Relaxed structures from a DFT study of an adlayer of atomic C on Co/Si-terminated CoSi2(110)

They can include metastable forms and reference structures, such as a clean host or a free molecule. Learned potentials proposed many of the starting structures, and made any amorphous part.

A slab (CCo30Si60), relaxed in rev-vdW-DF2 with the first 54 atoms held:
91
Lattice="11.3475 0 0 -3.7825 10.6985 0 0 0 22.5" pbc="T T F"
Co 0 0 6
Si 6.935 0.446 6
Si 9.456 1.337 6
Co 5.043 1.783 6
Si 0.63 2.229 6
Si 3.152 3.12 6
Co -1.261 3.566 6
Si 5.674 4.012 6
Si 8.195 4.904 6
Co 3.783 5.349 6
Si -0.63 5.795 6
Si 1.891 6.687 6
Co -2.522 7.132 6
Si 4.413 7.578 6
Si 6.935 8.47 6
Co 2.522 8.915 6
Si -1.891 9.361 6
Si 0.63 10.253 6
Si 1.261 0.446 7.891
Co 8.195 0.892 7.891
Si 3.783 1.337 7.891
Si 6.304 2.229 7.891
Co 1.891 2.675 7.891
Si 8.826 3.12 7.891
Si 0 4.012 7.891
Co 6.935 4.458 7.891
Si 2.522 4.904 7.891
Si 5.043 5.795 7.891
Co 0.63 6.241 7.891
Si 7.565 6.687 7.891
Si -1.261 7.578 7.891
Co 5.674 8.024 7.891
Si 1.261 8.47 7.891
Si 3.782 9.361 7.891
Co -0.63 9.807 7.891
Si 6.304 10.253 7.891
Co 0 0 9.783
Si 6.935 0.446 9.783
Si 9.456 1.337 9.783
Co 5.043 1.783 9.783
Si 0.63 2.229 9.783
Si 3.152 3.12 9.783
Co -1.261 3.566 9.783
Si 5.674 4.012 9.783
Si 8.195 4.904 9.783
Co 3.783 5.349 9.783
Si -0.63 5.795 9.783
Si 1.891 6.687 9.783
Co -2.522 7.132 9.783
Si 4.413 7.578 9.783
Si 6.935 8.47 9.783
Co 2.522 8.915 9.783
Si -1.891 9.361 9.783
Si 0.63 10.253 9.783
Co 8.193 0.897 11.643
Co 1.881 2.666 11.615
Co 6.946 4.467 11.616
Co 0.633 6.235 11.64
Co 5.678 8.011 11.642
Co -0.634 9.82 11.639
Si 1.227 0.444 11.72
Si 3.783 1.345 11.69
Si 6.3 2.241 11.688
Si 8.839 3.133 11.711
Si -0.013 3.999 11.711
Si 2.526 4.892 11.688
Si 5.043 5.787 11.691
Si 7.599 6.689 11.721
Si -1.261 7.584 11.702
Si 1.263 8.474 11.683
Si 3.78 9.356 11.684
Si 6.304 10.247 11.703
Si 6.874 0.466 13.519
Si 9.413 1.323 13.549
Si 1.948 6.664 13.521
Si 4.385 7.526 13.524
Si 6.906 8.441 13.545
Co 2.519 8.916 13.536
Si -1.856 9.392 13.548
Si 0.651 10.303 13.527
Co 5.01 1.884 13.591
Si 0.598 2.204 13.626
Si 2.832 3.003 13.614
Co -1.26 3.567 13.575
Si 5.993 4.129 13.614
Si 8.228 4.929 13.625
Co 3.815 5.246 13.591
Si -0.582 5.811 13.551
Co -2.487 7.163 13.59
Co 7.534 10.669 13.59
C 4.413 3.565 14.296

A slab (CCo30Si60), relaxed in rev-vdW-DF2 with the first 54 atoms held:
91
Lattice="11.3475 0 0 -3.7825 10.6985 0 0 0 22.5" pbc="T T F"
Co 0 0 6
Si 6.935 0.446 6
Si 9.456 1.337 6
Co 5.043 1.783 6
Si 0.63 2.229 6
Si 3.152 3.12 6
Co -1.261 3.566 6
Si 5.674 4.012 6
Si 8.195 4.904 6
Co 3.783 5.349 6
Si -0.63 5.795 6
Si 1.891 6.687 6
Co -2.522 7.132 6
Si 4.413 7.578 6
Si 6.935 8.47 6
Co 2.522 8.915 6
Si -1.891 9.361 6
Si 0.63 10.253 6
Si 1.261 0.446 7.891
Co 8.195 0.892 7.891
Si 3.783 1.337 7.891
Si 6.304 2.229 7.891
Co 1.891 2.675 7.891
Si 8.826 3.12 7.891
Si 0 4.012 7.891
Co 6.935 4.458 7.891
Si 2.522 4.904 7.891
Si 5.043 5.795 7.891
Co 0.63 6.241 7.891
Si 7.565 6.687 7.891
Si -1.261 7.578 7.891
Co 5.674 8.024 7.891
Si 1.261 8.47 7.891
Si 3.782 9.361 7.891
Co -0.63 9.807 7.891
Si 6.304 10.253 7.891
Co 0 0 9.783
Si 6.935 0.446 9.783
Si 9.456 1.337 9.783
Co 5.043 1.783 9.783
Si 0.63 2.229 9.783
Si 3.152 3.12 9.783
Co -1.261 3.566 9.783
Si 5.674 4.012 9.783
Si 8.195 4.904 9.783
Co 3.783 5.349 9.783
Si -0.63 5.795 9.783
Si 1.891 6.687 9.783
Co -2.522 7.132 9.783
Si 4.413 7.578 9.783
Si 6.935 8.47 9.783
Co 2.522 8.915 9.783
Si -1.891 9.361 9.783
Si 0.63 10.253 9.783
Co 8.171 0.903 11.625
Co 1.837 2.668 11.603
Si 8.805 3.091 11.636
Si 7.518 6.699 11.556
Si -1.193 7.525 11.644
Si 1.206 0.46 11.71
Si 3.753 1.341 11.694
Si 6.28 2.256 11.68
Si -0.05 3.984 11.693
Co 7.012 4.499 11.664
Si 2.569 4.869 11.718
Si 5.072 5.786 11.701
Co 0.655 6.205 11.677
Co 5.712 8.051 11.684
Si 1.247 8.467 11.701
Si 3.773 9.353 11.704
Co -0.717 9.763 11.705
Si 6.285 10.29 11.693
Co 8.442 8.083 13.155
Co 4.979 1.983 13.549
Co 9.841 3.651 13.547
Co 2.501 8.902 13.526
Si 6.903 0.518 13.565
Si 9.386 1.316 13.597
Si 0.535 2.276 13.591
Si 2.885 3.029 13.619
C 7.918 4.367 13.579
Co 3.963 5.115 13.574
Si 2 6.581 13.611
Si 4.381 7.474 13.605
Si 0.665 10.374 13.602
Co 7.529 10.671 13.612
Si 6.092 3.989 13.738
Si -0.221 5.569 13.704
Si 6.403 8.688 13.845
Si -1.673 9.869 13.832
Si 8.713 6.006 13.856

A slab (C3Co30Si60), relaxed in rev-vdW-DF2 with the first 54 atoms held:
93
Lattice="11.3475 0 0 -3.7825 10.6985 0 0 0 22.5" pbc="T T F"
Co 0 0 6
Si 6.935 0.446 6
Si 9.456 1.337 6
Co 5.043 1.783 6
Si 0.63 2.229 6
Si 3.152 3.12 6
Co -1.261 3.566 6
Si 5.674 4.012 6
Si 8.195 4.904 6
Co 3.783 5.349 6
Si -0.63 5.795 6
Si 1.891 6.687 6
Co -2.522 7.132 6
Si 4.413 7.578 6
Si 6.935 8.47 6
Co 2.522 8.915 6
Si -1.891 9.361 6
Si 0.63 10.253 6
Si 1.261 0.446 7.891
Co 8.195 0.892 7.891
Si 3.783 1.337 7.891
Si 6.304 2.229 7.891
Co 1.891 2.675 7.891
Si 8.826 3.12 7.891
Si 0 4.012 7.891
Co 6.935 4.458 7.891
Si 2.522 4.904 7.891
Si 5.043 5.795 7.891
Co 0.63 6.241 7.891
Si 7.565 6.687 7.891
Si -1.261 7.578 7.891
Co 5.674 8.024 7.891
Si 1.261 8.47 7.891
Si 3.782 9.361 7.891
Co -0.63 9.807 7.891
Si 6.304 10.253 7.891
Co 0 0 9.783
Si 6.935 0.446 9.783
Si 9.456 1.337 9.783
Co 5.043 1.783 9.783
Si 0.63 2.229 9.783
Si 3.152 3.12 9.783
Co -1.261 3.566 9.783
Si 5.674 4.012 9.783
Si 8.195 4.904 9.783
Co 3.783 5.349 9.783
Si -0.63 5.795 9.783
Si 1.891 6.687 9.783
Co -2.522 7.132 9.783
Si 4.413 7.578 9.783
Si 6.935 8.47 9.783
Co 2.522 8.915 9.783
Si -1.891 9.361 9.783
Si 0.63 10.253 9.783
Co 8.199 0.893 11.628
Co 1.899 2.679 11.616
Co 6.94 4.442 11.627
Co 0.634 6.248 11.62
Co 5.675 8.044 11.64
Co -0.652 9.792 11.615
Si 1.253 0.447 11.688
Si 3.777 1.333 11.699
Si 6.267 2.22 11.712
Si 8.847 3.122 11.697
Si 0.008 4.019 11.7
Si 2.558 4.917 11.714
Si 5.052 5.795 11.693
Si 7.555 6.679 11.686
Si -1.28 7.569 11.691
Si 1.267 8.469 11.703
Si 3.761 9.36 11.712
Si 6.318 10.263 11.696
Co 3.833 5.373 13.547
Si 4.416 7.628 13.55
Co -0.02 0.108 13.586
Si 7.121 0.525 13.599
Si 9.225 1.375 13.598
Co 5.026 1.655 13.626
Si 0.952 2.433 13.603
Si 3.218 3.137 13.611
Si 5.644 3.937 13.619
Si 7.932 4.641 13.618
Si -0.279 5.845 13.606
Si 1.965 6.726 13.603
Co 8.836 7.017 13.581
Si 6.938 8.489 13.564
Co 2.457 9.006 13.633
Si -2.015 9.305 13.582
Si 0.244 10.104 13.609
Co -1.22 3.584 13.718
C -1.889 5.356 14.27
C -0.547 1.795 14.355
C 1.792 10.665 14.361

A slab (C3Co30Si60), relaxed in rev-vdW-DF2 with the first 54 atoms held:
93
Lattice="11.3475 0 0 -3.7825 10.6985 0 0 0 22.5" pbc="T T F"
Co 0 0 6
Si 6.935 0.446 6
Si 9.456 1.337 6
Co 5.043 1.783 6
Si 0.63 2.229 6
Si 3.152 3.12 6
Co -1.261 3.566 6
Si 5.674 4.012 6
Si 8.195 4.904 6
Co 3.783 5.349 6
Si -0.63 5.795 6
Si 1.891 6.687 6
Co -2.522 7.132 6
Si 4.413 7.578 6
Si 6.935 8.47 6
Co 2.522 8.915 6
Si -1.891 9.361 6
Si 0.63 10.253 6
Si 1.261 0.446 7.891
Co 8.195 0.892 7.891
Si 3.783 1.337 7.891
Si 6.304 2.229 7.891
Co 1.891 2.675 7.891
Si 8.826 3.12 7.891
Si 0 4.012 7.891
Co 6.935 4.458 7.891
Si 2.522 4.904 7.891
Si 5.043 5.795 7.891
Co 0.63 6.241 7.891
Si 7.565 6.687 7.891
Si -1.261 7.578 7.891
Co 5.674 8.024 7.891
Si 1.261 8.47 7.891
Si 3.782 9.361 7.891
Co -0.63 9.807 7.891
Si 6.304 10.253 7.891
Co 0 0 9.783
Si 6.935 0.446 9.783
Si 9.456 1.337 9.783
Co 5.043 1.783 9.783
Si 0.63 2.229 9.783
Si 3.152 3.12 9.783
Co -1.261 3.566 9.783
Si 5.674 4.012 9.783
Si 8.195 4.904 9.783
Co 3.783 5.349 9.783
Si -0.63 5.795 9.783
Si 1.891 6.687 9.783
Co -2.522 7.132 9.783
Si 4.413 7.578 9.783
Si 6.935 8.47 9.783
Co 2.522 8.915 9.783
Si -1.891 9.361 9.783
Si 0.63 10.253 9.783
Co 1.88 2.681 11.624
Co 6.922 4.451 11.618
Co 0.643 6.247 11.618
Co 5.685 8.018 11.624
Si 1.246 0.45 11.704
Co 8.185 0.9 11.653
Si 3.766 1.341 11.677
Si 6.275 2.225 11.69
Si 8.828 3.126 11.704
Si -0.033 4.002 11.708
Si 2.537 4.908 11.695
Si 5.028 5.79 11.695
Si 7.598 6.697 11.708
Si -1.263 7.572 11.704
Si 1.29 8.473 11.691
Si 3.799 9.358 11.677
Co -0.62 9.799 11.653
Si 6.319 10.248 11.704
Si 6.863 0.444 13.527
Si 9.431 1.361 13.542
Si -1.868 9.337 13.541
Si 0.703 10.255 13.527
Co 0 0 13.561
Co 4.968 1.855 13.579
Si 0.519 2.236 13.605
Si 2.696 3.19 13.636
Co 10.021 3.655 13.63
Si 5.8 4.159 13.584
Si 7.946 4.845 13.6
Si -0.381 5.853 13.6
Si 1.765 6.539 13.584
Co -2.456 7.043 13.63
Si 4.869 7.509 13.636
Si 7.045 8.462 13.605
Co 2.598 8.844 13.579
Co 3.783 5.349 13.726
C 4.318 3.485 14.347
C 3.247 7.213 14.347
C -1.891 5.349 14.433

A slab (C3Co30Si60), relaxed in rev-vdW-DF2 with the first 54 atoms held:
93
Lattice="11.3475 0 0 -3.7825 10.6985 0 0 0 22.5" pbc="T T F"
Co 0 0 6
Si 6.935 0.446 6
Si 9.456 1.337 6
Co 5.043 1.783 6
Si 0.63 2.229 6
Si 3.152 3.12 6
Co -1.261 3.566 6
Si 5.674 4.012 6
Si 8.195 4.904 6
Co 3.783 5.349 6
Si -0.63 5.795 6
Si 1.891 6.687 6
Co -2.522 7.132 6
Si 4.413 7.578 6
Si 6.935 8.47 6
Co 2.522 8.915 6
Si -1.891 9.361 6
Si 0.63 10.253 6
Si 1.261 0.446 7.891
Co 8.195 0.892 7.891
Si 3.783 1.337 7.891
Si 6.304 2.229 7.891
Co 1.891 2.675 7.891
Si 8.826 3.12 7.891
Si 0 4.012 7.891
Co 6.935 4.458 7.891
Si 2.522 4.904 7.891
Si 5.043 5.795 7.891
Co 0.63 6.241 7.891
Si 7.565 6.687 7.891
Si -1.261 7.578 7.891
Co 5.674 8.024 7.891
Si 1.261 8.47 7.891
Si 3.782 9.361 7.891
Co -0.63 9.807 7.891
Si 6.304 10.253 7.891
Co 0 0 9.783
Si 6.935 0.446 9.783
Si 9.456 1.337 9.783
Co 5.043 1.783 9.783
Si 0.63 2.229 9.783
Si 3.152 3.12 9.783
Co -1.261 3.566 9.783
Si 5.674 4.012 9.783
Si 8.195 4.904 9.783
Co 3.783 5.349 9.783
Si -0.63 5.795 9.783
Si 1.891 6.687 9.783
Co -2.522 7.132 9.783
Si 4.413 7.578 9.783
Si 6.935 8.47 9.783
Co 2.522 8.915 9.783
Si -1.891 9.361 9.783
Si 0.63 10.253 9.783
Si 6.297 2.321 11.597
Co 1.875 2.654 11.612
Co 6.956 4.482 11.622
Co 0.64 6.228 11.614
Co 5.689 8.01 11.61
Co -0.573 9.796 11.624
Si 1.287 0.416 11.674
Si 3.769 1.332 11.667
Si 8.849 3.123 11.705
Si -0.005 3.999 11.7
Si 2.525 4.885 11.69
Si 5.028 5.791 11.683
Si 7.621 6.687 11.717
Si -1.237 7.568 11.696
Si 1.314 8.457 11.742
Si 3.783 9.268 11.707
Si 6.293 10.26 11.688
Co 8.091 0.866 11.805
C 6.639 1.176 13.11
Co 5.005 1.894 13.525
Co -1.228 3.517 13.54
Si 9.607 1.237 13.615
Si 0.613 2.122 13.611
Si 2.835 2.984 13.619
Si 5.981 4.28 13.623
Si 8.301 4.934 13.6
Co 3.799 5.215 13.605
Si -0.573 5.782 13.569
Si 1.872 6.59 13.558
Co -2.471 7.204 13.625
Si 4.43 7.444 13.611
Si 6.693 8.252 13.592
Co 2.604 8.78 13.608
Si -1.478 9.47 13.643
Si 0.8 10.265 13.62
Co -3.667 10.53 13.563
Si 3.807 10.674 14.107
C 4.44 3.545 14.267
C -3.085 8.884 14.272

A slab (C6Co30Si60), relaxed in rev-vdW-DF2 with the first 54 atoms held:
96
Lattice="11.3475 0 0 -3.7825 10.6985 0 0 0 22.5" pbc="T T F"
Co 0 0 6
Si 6.935 0.446 6
Si 9.456 1.337 6
Co 5.043 1.783 6
Si 0.63 2.229 6
Si 3.152 3.12 6
Co -1.261 3.566 6
Si 5.674 4.012 6
Si 8.195 4.904 6
Co 3.783 5.349 6
Si -0.63 5.795 6
Si 1.891 6.687 6
Co -2.522 7.132 6
Si 4.413 7.578 6
Si 6.935 8.47 6
Co 2.522 8.915 6
Si -1.891 9.361 6
Si 0.63 10.253 6
Si 1.261 0.446 7.891
Co 8.195 0.892 7.891
Si 3.783 1.337 7.891
Si 6.304 2.229 7.891
Co 1.891 2.675 7.891
Si 8.826 3.12 7.891
Si 0 4.012 7.891
Co 6.935 4.458 7.891
Si 2.522 4.904 7.891
Si 5.043 5.795 7.891
Co 0.63 6.241 7.891
Si 7.565 6.687 7.891
Si -1.261 7.578 7.891
Co 5.674 8.024 7.891
Si 1.261 8.47 7.891
Si 3.782 9.361 7.891
Co -0.63 9.807 7.891
Si 6.304 10.253 7.891
Co 0 0 9.783
Si 6.935 0.446 9.783
Si 9.456 1.337 9.783
Co 5.043 1.783 9.783
Si 0.63 2.229 9.783
Si 3.152 3.12 9.783
Co -1.261 3.566 9.783
Si 5.674 4.012 9.783
Si 8.195 4.904 9.783
Co 3.783 5.349 9.783
Si -0.63 5.795 9.783
Si 1.891 6.687 9.783
Co -2.522 7.132 9.783
Si 4.413 7.578 9.783
Si 6.935 8.47 9.783
Co 2.522 8.915 9.783
Si -1.891 9.361 9.783
Si 0.63 10.253 9.783
Co 1.863 2.67 11.622
Si 8.793 3.118 11.558
Co 6.893 4.466 11.63
Co 0.604 6.242 11.632
Co 5.629 8.037 11.629
Co -0.608 9.81 11.61
Si 1.263 0.443 11.694
Co 8.232 0.881 11.723
Si 3.764 1.355 11.673
Si 6.283 2.244 11.656
Si -0.041 3.982 11.682
Si 2.507 4.896 11.683
Si 5.004 5.794 11.713
Si 7.568 6.678 11.705
Si -1.279 7.58 11.696
Si 1.275 8.456 11.698
Si 3.739 9.374 11.738
Si 6.326 10.224 11.667
Co 9.887 3.574 13.507
Si -0.593 5.749 13.534
Si 0.542 10.267 13.546
Si 9.653 1.25 13.562
Co 4.961 1.827 13.644
Si 0.541 2.198 13.591
Si 2.733 3.099 13.596
Si 5.839 4.146 13.567
Si 1.634 6.44 13.601
Si 4.636 7.481 13.6
Si 6.734 8.327 13.568
Si -1.581 9.386 13.58
Co -3.703 10.562 13.607
Si 7.204 1.245 13.72
Co 3.724 5.312 13.717
Co -2.518 7.141 13.671
Co 2.449 8.873 13.677
C 9.074 5.315 14.134
C 5.959 0.013 14.19
C 4.318 3.516 14.319
C 3.052 7.196 14.386
C -3.107 8.884 14.364
C 8.48 2.327 14.594
Si 7.886 4.051 14.755

A slab (C6Co30Si60), relaxed in rev-vdW-DF2 with the first 54 atoms held:
96
Lattice="11.3475 0 0 -3.7825 10.6985 0 0 0 22.5" pbc="T T F"
Co 0 0 6
Si 6.935 0.446 6
Si 9.456 1.337 6
Co 5.043 1.783 6
Si 0.63 2.229 6
Si 3.152 3.12 6
Co -1.261 3.566 6
Si 5.674 4.012 6
Si 8.195 4.904 6
Co 3.783 5.349 6
Si -0.63 5.795 6
Si 1.891 6.687 6
Co -2.522 7.132 6
Si 4.413 7.578 6
Si 6.935 8.47 6
Co 2.522 8.915 6
Si -1.891 9.361 6
Si 0.63 10.253 6
Si 1.261 0.446 7.891
Co 8.195 0.892 7.891
Si 3.783 1.337 7.891
Si 6.304 2.229 7.891
Co 1.891 2.675 7.891
Si 8.826 3.12 7.891
Si 0 4.012 7.891
Co 6.935 4.458 7.891
Si 2.522 4.904 7.891
Si 5.043 5.795 7.891
Co 0.63 6.241 7.891
Si 7.565 6.687 7.891
Si -1.261 7.578 7.891
Co 5.674 8.024 7.891
Si 1.261 8.47 7.891
Si 3.782 9.361 7.891
Co -0.63 9.807 7.891
Si 6.304 10.253 7.891
Co 0 0 9.783
Si 6.935 0.446 9.783
Si 9.456 1.337 9.783
Co 5.043 1.783 9.783
Si 0.63 2.229 9.783
Si 3.152 3.12 9.783
Co -1.261 3.566 9.783
Si 5.674 4.012 9.783
Si 8.195 4.904 9.783
Co 3.783 5.349 9.783
Si -0.63 5.795 9.783
Si 1.891 6.687 9.783
Co -2.522 7.132 9.783
Si 4.413 7.578 9.783
Si 6.935 8.47 9.783
Co 2.522 8.915 9.783
Si -1.891 9.361 9.783
Si 0.63 10.253 9.783
Co 8.202 0.958 11.612
Co 1.888 2.601 11.602
Co 6.937 4.45 11.613
Co -0.615 9.75 11.641
Si 6.305 10.3 11.622
Si 1.254 0.406 11.677
Si 3.797 1.296 11.693
Si 6.278 2.224 11.685
Si 8.871 3.143 11.699
Si 0.016 3.998 11.696
Si 2.553 4.765 11.695
Si 5.05 5.675 11.655
Si 7.536 6.725 11.745
Si -1.249 7.53 11.717
Co 5.548 7.993 11.725
Si 1.308 8.556 11.663
Si 3.8 9.501 11.654
Co 0.763 6.233 11.755
C 2.083 7.411 12.913
Si 3.857 7.014 13.223
Co -3.76 10.634 13.55
Si 7.249 0.758 13.617
Si 9.536 1.37 13.607
Si 0.543 2.187 13.597
Si 2.822 2.741 13.628
Co 10.058 3.637 13.604
Si 5.842 3.951 13.582
Si 7.952 4.763 13.572
Si -0.439 5.853 13.613
C 4.523 8.613 13.642
Co 2.605 9.267 13.645
Si -1.775 9.402 13.593
Si 0.409 10.193 13.611
Co 3.731 4.893 13.697
Co -2.477 7.087 13.709
Si 6.306 8.847 13.662
Co 5.047 1.711 13.752
Si 1.783 6.005 14.121
C 8.011 8.711 14.227
C 5.73 0.097 14.408
C 4.351 3.318 14.445
C 9.409 5.318 14.421

A slab (C6Co30Si60), relaxed in rev-vdW-DF2 with the first 54 atoms held:
96
Lattice="11.3475 0 0 -3.7825 10.6985 0 0 0 22.5" pbc="T T F"
Co 0 0 6
Si 6.935 0.446 6
Si 9.456 1.337 6
Co 5.043 1.783 6
Si 0.63 2.229 6
Si 3.152 3.12 6
Co -1.261 3.566 6
Si 5.674 4.012 6
Si 8.195 4.904 6
Co 3.783 5.349 6
Si -0.63 5.795 6
Si 1.891 6.687 6
Co -2.522 7.132 6
Si 4.413 7.578 6
Si 6.935 8.47 6
Co 2.522 8.915 6
Si -1.891 9.361 6
Si 0.63 10.253 6
Si 1.261 0.446 7.891
Co 8.195 0.892 7.891
Si 3.783 1.337 7.891
Si 6.304 2.229 7.891
Co 1.891 2.675 7.891
Si 8.826 3.12 7.891
Si 0 4.012 7.891
Co 6.935 4.458 7.891
Si 2.522 4.904 7.891
Si 5.043 5.795 7.891
Co 0.63 6.241 7.891
Si 7.565 6.687 7.891
Si -1.261 7.578 7.891
Co 5.674 8.024 7.891
Si 1.261 8.47 7.891
Si 3.782 9.361 7.891
Co -0.63 9.807 7.891
Si 6.304 10.253 7.891
Co 0 0 9.783
Si 6.935 0.446 9.783
Si 9.456 1.337 9.783
Co 5.043 1.783 9.783
Si 0.63 2.229 9.783
Si 3.152 3.12 9.783
Co -1.261 3.566 9.783
Si 5.674 4.012 9.783
Si 8.195 4.904 9.783
Co 3.783 5.349 9.783
Si -0.63 5.795 9.783
Si 1.891 6.687 9.783
Co -2.522 7.132 9.783
Si 4.413 7.578 9.783
Si 6.935 8.47 9.783
Co 2.522 8.915 9.783
Si -1.891 9.361 9.783
Si 0.63 10.253 9.783
Si 1.295 0.464 11.636
Co 1.863 2.692 11.601
Si 8.803 3.095 11.561
Co 6.913 4.439 11.629
Si 7.555 6.667 11.642
Co -0.627 9.778 11.627
Si 6.312 10.273 11.631
Co 8.195 0.873 11.725
Si 3.746 1.339 11.668
Si 6.264 2.236 11.67
Si -0.048 4.01 11.682
Si 2.493 4.91 11.669
Si 5.036 5.79 11.652
Co 0.595 6.261 11.667
Co 5.677 8.044 11.704
Si 1.266 8.469 11.694
Si 3.756 9.351 11.732
Si -1.344 7.581 11.754
Co 0.102 0.117 13.485
Si 9.613 1.337 13.537
Co 9.878 3.651 13.489
Si 7.002 8.763 13.542
Co 4.902 1.782 13.646
Si 0.516 2.35 13.609
Si 2.735 3.115 13.588
Si 5.879 4.133 13.585
Co 3.728 5.287 13.64
Si -0.63 5.851 13.551
Si 1.742 6.557 13.602
Si -1.902 9.335 13.598
Si 0.392 10.206 13.573
Si 7.144 1.195 13.725
Co 8.602 7.011 13.682
Co 2.439 8.886 13.674
Si 5.142 7.086 13.785
C 3.349 7.281 14.117
C 2.053 10.693 14.144
C 4.334 3.508 14.285
C 9.133 5.255 14.27
C 6.851 7.187 14.479
C 8.403 2.281 14.627
Si 7.891 4.019 14.853

A slab (C6Co30Si60), relaxed in rev-vdW-DF2 with the first 54 atoms held:
96
Lattice="11.3475 0 0 -3.7825 10.6985 0 0 0 22.5" pbc="T T F"
Co 0 0 6
Si 6.935 0.446 6
Si 9.456 1.337 6
Co 5.043 1.783 6
Si 0.63 2.229 6
Si 3.152 3.12 6
Co -1.261 3.566 6
Si 5.674 4.012 6
Si 8.195 4.904 6
Co 3.783 5.349 6
Si -0.63 5.795 6
Si 1.891 6.687 6
Co -2.522 7.132 6
Si 4.413 7.578 6
Si 6.935 8.47 6
Co 2.522 8.915 6
Si -1.891 9.361 6
Si 0.63 10.253 6
Si 1.261 0.446 7.891
Co 8.195 0.892 7.891
Si 3.783 1.337 7.891
Si 6.304 2.229 7.891
Co 1.891 2.675 7.891
Si 8.826 3.12 7.891
Si 0 4.012 7.891
Co 6.935 4.458 7.891
Si 2.522 4.904 7.891
Si 5.043 5.795 7.891
Co 0.63 6.241 7.891
Si 7.565 6.687 7.891
Si -1.261 7.578 7.891
Co 5.674 8.024 7.891
Si 1.261 8.47 7.891
Si 3.782 9.361 7.891
Co -0.63 9.807 7.891
Si 6.304 10.253 7.891
Co 0 0 9.783
Si 6.935 0.446 9.783
Si 9.456 1.337 9.783
Co 5.043 1.783 9.783
Si 0.63 2.229 9.783
Si 3.152 3.12 9.783
Co -1.261 3.566 9.783
Si 5.674 4.012 9.783
Si 8.195 4.904 9.783
Co 3.783 5.349 9.783
Si -0.63 5.795 9.783
Si 1.891 6.687 9.783
Co -2.522 7.132 9.783
Si 4.413 7.578 9.783
Si 6.935 8.47 9.783
Co 2.522 8.915 9.783
Si -1.891 9.361 9.783
Si 0.63 10.253 9.783
Co 1.878 2.689 11.634
Co 6.927 4.52 11.603
Co 0.632 6.183 11.608
Si -1.263 7.545 11.623
Co 5.682 8.061 11.65
Si 1.309 0.431 11.674
Si 3.784 1.45 11.683
Si 6.276 2.357 11.689
Si 8.814 3.126 11.671
Si -0.033 3.978 11.683
Si 2.545 4.904 11.695
Si 5.009 5.827 11.688
Si 7.594 6.729 11.694
Si 1.273 8.338 11.681
Si 3.774 9.283 11.655
Co -0.491 9.838 11.72
Si 6.319 10.291 11.701
Co 8.104 0.902 11.768
C 3.058 10.426 12.961
Si 5.054 0.107 13.281
Si 9.583 1.406 13.55
Si 0.551 2.244 13.616
Si 2.816 3.083 13.6
Co -1.298 3.675 13.576
Si 5.799 4.366 13.624
Si 7.949 4.965 13.555
Si -0.471 5.951 13.572
Si 1.703 6.449 13.604
Si 4.686 7.603 13.621
Si 6.867 8.334 13.597
Co 2.524 8.597 13.649
Si -1.293 9.021 13.627
C 0.522 9.217 13.579
Co -3.678 10.642 13.577
Co 5.047 2.216 13.682
Co -2.487 7.11 13.705
Co 3.742 5.407 13.786
Si 7.203 1.234 14.021
C -2.963 9.042 14.31
C 9.464 5.283 14.45
C 4.292 3.728 14.453
C 3.172 7.078 14.486

A slab (C9Co30Si60), relaxed in rev-vdW-DF2 with the first 54 atoms held:
99
Lattice="11.3475 0 0 -3.7825 10.6985 0 0 0 22.5" pbc="T T F"
Co 0 0 6
Si 6.935 0.446 6
Si 9.456 1.337 6
Co 5.043 1.783 6
Si 0.63 2.229 6
Si 3.152 3.12 6
Co -1.261 3.566 6
Si 5.674 4.012 6
Si 8.195 4.904 6
Co 3.783 5.349 6
Si -0.63 5.795 6
Si 1.891 6.687 6
Co -2.522 7.132 6
Si 4.413 7.578 6
Si 6.935 8.47 6
Co 2.522 8.915 6
Si -1.891 9.361 6
Si 0.63 10.253 6
Si 1.261 0.446 7.891
Co 8.195 0.892 7.891
Si 3.783 1.337 7.891
Si 6.304 2.229 7.891
Co 1.891 2.675 7.891
Si 8.826 3.12 7.891
Si 0 4.012 7.891
Co 6.935 4.458 7.891
Si 2.522 4.904 7.891
Si 5.043 5.795 7.891
Co 0.63 6.241 7.891
Si 7.565 6.687 7.891
Si -1.261 7.578 7.891
Co 5.674 8.024 7.891
Si 1.261 8.47 7.891
Si 3.782 9.361 7.891
Co -0.63 9.807 7.891
Si 6.304 10.253 7.891
Co 0 0 9.783
Si 6.935 0.446 9.783
Si 9.456 1.337 9.783
Co 5.043 1.783 9.783
Si 0.63 2.229 9.783
Si 3.152 3.12 9.783
Co -1.261 3.566 9.783
Si 5.674 4.012 9.783
Si 8.195 4.904 9.783
Co 3.783 5.349 9.783
Si -0.63 5.795 9.783
Si 1.891 6.687 9.783
Co -2.522 7.132 9.783
Si 4.413 7.578 9.783
Si 6.935 8.47 9.783
Co 2.522 8.915 9.783
Si -1.891 9.361 9.783
Si 0.63 10.253 9.783
Si 8.556 3.014 11.385
Si 1.42 0.282 11.647
Si 3.8 1.365 11.63
Si 0.143 3.892 11.576
Co 6.922 4.568 11.637
Si -1.251 7.442 11.621
Si 6.138 2.415 11.721
Co 1.909 2.551 11.714
Si 2.542 4.861 11.683
Si 5.024 5.895 11.676
Co 0.588 6.111 11.653
Si 7.556 6.725 11.651
Co 5.647 8.193 11.652
Si 1.285 8.26 11.687
Si 3.705 9.339 11.738
Co -0.437 9.756 11.699
Si 6.353 10.4 11.766
Co 7.943 0.921 11.857
Co 9.639 4.524 12.586
C 2.992 10.478 13.128
C 10.444 0.805 13.327
Si 4.946 0.111 13.37
Si 0.647 1.836 13.495
Si 9.297 2.184 13.488
Co 4.843 2.263 13.625
Si 5.901 4.437 13.643
Co 8.916 6.842 13.551
Si 4.607 7.653 13.601
Si 6.848 8.177 13.56
Si -1.325 8.937 13.578
C 0.47 9.184 13.615
Co 3.753 5.497 13.688
Si 1.501 6.377 13.663
Co 2.413 8.595 13.696
Co -3.316 10.226 13.697
Si 2.619 3.407 13.768
Si 6.89 1.421 14.05
C 4.306 3.836 14.341
C 9.489 5.193 14.402
C 3.057 7.049 14.395
C -2.899 8.493 14.351
Si -0.05 4.782 14.468
C 0.974 3.27 14.615
Si 7.978 4.181 14.768
C 8.164 2.389 14.896
